Relaxed structures: P63/mmc Ti2InN(0001) on Pnnm InS(101)

8 cells of Ti2InN(0001) on 1 of InS(101), with [11-20] along [10-1]; the film is strained by +0.8% and −2.4% in the plane and +0.7% along its normal. The learned potential PET-MAD placed the film on the substrate, for up to three pairs of terminations. DFT then relaxed up to 6 Å on each side of the interface, with the rest of the substrate held and the rest of the film rigid, and the same atoms of each slab alone.

The interface (48 In, 16 N, 32 S and 32 Ti atoms), relaxed in r2SCAN+rVV10:
128
Lattice="5.9813 0 0 0 10.6999 0 0 0 48" pbc="T T F"
S 0.596 3.794 6.647
S 3.587 1.556 6.689
S 0.738 7.026 6.758
S 3.728 9.033 6.761
In 3.274 6.56 6.896
In 0.283 9.495 6.889
In 1.133 1.46 7.058
In 4.133 3.897 7.054
In 0.435 6.563 9.287
In 3.429 9.486 9.294
S 0.762 1.569 9.654
S 3.756 3.79 9.655
S 3.869 7.008 9.662
S 0.878 9.044 9.66
In 4.206 1.359 9.945
In 1.222 3.999 9.956
In 3.679 6.625 12.22
In 0.689 9.425 12.22
S 4.036 1.636 12.534
S 1.046 3.714 12.534
S 1.173 6.986 12.646
S 4.163 9.064 12.646
In 1.529 1.275 12.96
In 4.52 4.075 12.96
In 1.065 6.625 15.187
In 4.056 9.425 15.187
S 1.422 1.636 15.501
S 4.413 3.714 15.501
S 4.54 6.986 15.613
S 1.549 9.064 15.613
In 4.896 1.275 15.927
In 1.906 4.075 15.927
In 4.432 6.625 18.154
In 1.442 9.425 18.154
S 4.789 1.636 18.468
S 1.798 3.714 18.468
S 1.925 6.986 18.58
S 4.916 9.064 18.58
In 2.282 1.275 18.894
In 5.273 4.075 18.894
In 1.818 6.625 21.12
In 4.809 9.425 21.12
S 2.175 1.636 21.435
S 5.165 3.714 21.435
S 5.292 6.986 21.547
S 2.301 9.064 21.547
In 5.649 1.275 21.861
In 2.658 4.075 21.861
In 5.361 6.626 24.05
In 2.428 9.395 24.138
S 5.46 1.631 24.362
S 2.598 3.765 24.359
In 0.107 4.052 24.723
S 5.915 9.016 24.828
In 2.923 1.33 24.918
S 2.989 7.026 24.93
In 1.269 1.516 27.267
In 3.851 6.71 27.3
In 5.804 9.382 27.293
In 5.551 4.134 27.436
S 4.187 1.481 28.035
S 1.045 6.776 28.024
S 2.662 9.46 27.969
S 2.553 4.122 28.064
Ti 2.674 2.39 29.743
Ti 1.108 5.067 29.744
Ti 2.545 7.742 29.701
Ti 5.569 7.687 29.707
Ti 1.168 10.392 29.7
Ti 4.122 10.414 29.656
Ti 5.636 2.34 29.756
Ti 4.062 5.03 29.758
N 4.094 8.613 30.833
N 2.634 0.571 30.862
N 5.632 0.577 30.856
N 1.13 3.261 30.882
N 4.131 3.269 30.879
N 2.59 5.942 30.889
N 5.568 5.953 30.88
N 1.089 8.626 30.855
Ti 1.144 1.474 31.978
Ti 4.126 1.469 31.975
Ti 2.613 4.154 31.998
Ti 5.608 4.171 31.982
Ti 1.094 6.85 31.974
Ti 4.077 6.853 31.98
Ti 2.613 9.501 31.97
Ti 5.591 9.518 31.959
In 2.609 2.396 34.368
In 5.6 2.396 34.368
In 1.114 5.071 34.368
In 4.104 5.071 34.368
In 2.609 7.745 34.368
In 5.6 7.745 34.368
In 1.114 10.42 34.368
In 4.104 10.42 34.368
Ti 1.116 1.499 36.73
Ti 4.106 1.499 36.73
Ti 2.611 4.174 36.73
Ti 5.602 4.174 36.73
Ti 1.116 6.849 36.73
Ti 4.106 6.849 36.73
Ti 2.611 9.524 36.73
Ti 5.602 9.524 36.73
N 2.611 0.603 37.847
N 5.602 0.603 37.847
N 1.116 3.278 37.847
N 4.106 3.278 37.847
N 2.611 5.953 37.847
N 5.602 5.953 37.847
N 1.116 8.628 37.847
N 4.106 8.628 37.847
Ti 2.613 2.381 38.966
Ti 5.603 2.381 38.966
Ti 1.117 5.056 38.966
Ti 4.108 5.056 38.966
Ti 2.613 7.731 38.966
Ti 5.603 7.731 38.966
Ti 1.117 10.406 38.966
Ti 4.108 10.406 38.966
In 1.127 1.496 41.435
In 4.117 1.496 41.435
In 2.622 4.17 41.435
In 5.612 4.17 41.435
In 1.127 6.846 41.435
In 4.117 6.846 41.435
In 2.622 9.52 41.435
In 5.612 9.52 41.435

The strained slab of P63/mmc Ti2InN(0001) alone (16 In, 16 N and 32 Ti atoms), relaxed in r2SCAN+rVV10:
64
Lattice="5.9813 0 0 0 10.6999 0 0 0 25.6" pbc="T T F"
Ti 2.599 2.365 6.938
Ti 5.59 2.365 6.938
Ti 1.104 5.04 6.938
Ti 4.095 5.04 6.939
Ti 2.599 7.715 6.938
Ti 5.59 7.715 6.938
Ti 1.104 10.39 6.939
Ti 4.095 10.391 6.939
N 2.599 0.586 8.047
N 5.59 0.586 8.047
N 1.104 3.261 8.047
N 4.095 3.261 8.047
N 2.599 5.936 8.047
N 5.59 5.936 8.047
N 1.104 8.611 8.047
N 4.095 8.611 8.047
Ti 1.104 1.48 9.164
Ti 4.095 1.48 9.164
Ti 2.599 4.155 9.164
Ti 5.59 4.155 9.164
Ti 1.104 6.83 9.164
Ti 4.095 6.83 9.164
Ti 2.599 9.505 9.164
Ti 5.59 9.505 9.164
In 2.598 2.384 11.556
In 5.589 2.384 11.556
In 1.103 5.059 11.556
In 4.094 5.059 11.556
In 2.598 7.734 11.556
In 5.589 7.734 11.556
In 1.103 10.409 11.556
In 4.094 10.409 11.556
Ti 1.105 1.488 13.918
Ti 4.096 1.488 13.918
Ti 2.6 4.163 13.918
Ti 5.591 4.163 13.918
Ti 1.105 6.838 13.918
Ti 4.096 6.838 13.918
Ti 2.6 9.513 13.918
Ti 5.591 9.513 13.918
N 2.6 0.592 15.034
N 5.591 0.592 15.034
N 1.105 3.267 15.034
N 4.096 3.267 15.034
N 2.6 5.942 15.034
N 5.591 5.942 15.034
N 1.105 8.617 15.034
N 4.096 8.617 15.034
Ti 2.602 2.37 16.153
Ti 5.593 2.37 16.153
Ti 1.107 5.045 16.153
Ti 4.097 5.045 16.153
Ti 2.602 7.72 16.153
Ti 5.593 7.72 16.153
Ti 1.107 10.395 16.153
Ti 4.097 10.395 16.153
In 1.116 1.484 18.622
In 4.106 1.484 18.622
In 2.611 4.159 18.622
In 5.602 4.159 18.622
In 1.116 6.834 18.622
In 4.106 6.834 18.622
In 2.611 9.509 18.622
In 5.602 9.509 18.622
